Relaxed point defects in Sc5HfC4 (C2/m)

Each is one defect in a periodic cell, named by the atoms that it adds and removes. Nearby atoms may have rearranged, and its site needn't be the most stable one. Unless it was free, the lattice is the bulk crystal's, which may come from another functional.

One interstitial He atom (C8HeHf2Sc10, net moment 0.3 μB), relaxed in r2SCAN with the lattice free:
21
Lattice="-0.0006 6.6575 -0.0041 -1.5145 6.6536 6.5061 4.1951 14.9709 12.9825" pbc="T T T"
C -0.324 4.914 1.619
C -0.329 8.229 1.605
Hf -0.73 6.57 3.24
Hf -0.676 9.908 3.244
C -1.115 8.228 4.889
C -1.095 11.574 4.896
Sc 1.038 8.237 5.251
Sc 1.156 11.57 5.272
Sc -1.484 9.904 6.497
Sc -1.302 13.223 6.546
Sc 0.389 11.569 8.803
Sc 0.435 14.885 8.815
C 2.736 11.562 9.169
C 2.739 14.892 9.156
C 0.092 13.236 10.342
C 0.067 16.549 10.328
Sc 2.393 13.166 10.644
Sc 2.383 16.619 10.639
He 2.127 14.879 12.389
Sc 1.648 16.612 14.259
Sc 1.625 19.821 14.254
